Relaxed point defects in RhAsSe (P21)

Each is one defect in a periodic cell, named by the atoms that it adds and removes. Nearby atoms may have rearranged, and its site needn't be the most stable one. Unless it was free, the lattice is the bulk crystal's, which may come from another functional.

One As vacancy (As23Rh24Se24, net moment 1 μB), relaxed in r2SCAN+rVV10:
71
Lattice="0.0003 5.9498 -8.4105 -8.4158 5.9498 -0.0042 0.0003 23.7994 -8.4105" pbc="T T T"
Rh -3.127 29.743 -15.797
Se -7.384 32.021 -14.794
Se -5.258 29.053 -14.644
As -0.046 23.059 -13.666
Se -2.039 24.455 -13.685
Rh -1.083 26.782 -13.654
Rh -5.238 26.739 -13.624
As -5.262 30.452 -12.658
As -3.181 21.527 -12.569
As -5.277 24.474 -12.648
As -3.149 27.478 -12.569
Rh -3.175 17.835 -11.605
Se -6.603 21.328 -11.563
Rh -7.351 23.781 -11.59
Rh -3.181 23.773 -11.598
As -8.372 26.018 -11.556
Se -6.383 27.431 -11.55
Rh -7.336 29.76 -11.576
Se -3.18 20.137 -10.584
Se -3.148 26.083 -10.583
Se -1.035 17.125 -10.454
Se -1.04 23.093 -10.449
Rh -5.275 14.87 -9.454
Se -4.293 17.201 -9.487
As -6.319 18.593 -9.49
Se -4.304 23.122 -9.486
As -6.294 24.525 -9.483
Rh -1.043 14.87 -9.359
Rh -5.332 20.806 -9.447
Rh -1.04 20.796 -9.443
Rh -5.289 26.766 -9.442
As -1.025 18.549 -8.473
As -1.031 24.494 -8.461
As -1.032 12.606 -8.436
As -7.365 15.572 -8.358
As -7.389 27.473 -8.371
As -7.389 21.541 -8.33
As -2.135 9.679 -7.362
Rh -7.387 11.869 -7.395
Rh -3.126 11.896 -7.376
Se -4.128 14.208 -7.363
Rh -7.377 17.824 -7.386
Rh -3.117 17.834 -7.404
Se -4.136 20.156 -7.352
As -2.133 21.556 -7.357
Rh -7.384 23.777 -7.381
Se -4.132 8.255 -7.347
As -2.118 15.61 -7.344
Se -7.383 14.161 -6.366
Se -7.368 20.113 -6.359
Se -5.263 11.211 -6.244
Se -5.26 17.148 -6.234
As -0.037 5.2 -5.266
Se -2.015 6.62 -5.255
Rh -1.122 8.987 -5.311
As -0.053 11.166 -5.292
Se -2.039 12.576 -5.269
Rh -5.25 8.899 -5.231
Rh -5.251 14.839 -5.226
Rh -1.076 14.88 -5.242
As -3.17 9.652 -4.191
As -5.261 12.6 -4.245
Rh -3.167 5.931 -3.189
As -8.373 8.186 -3.152
Rh -7.3 11.856 -3.192
Se -6.375 9.585 -3.148
Se -3.095 8.239 -2.215
Se -1.016 5.3 -2.047
Se -4.285 5.292 -1.068
As -6.286 6.692 -1.058
Rh -1.014 2.953 -1.015
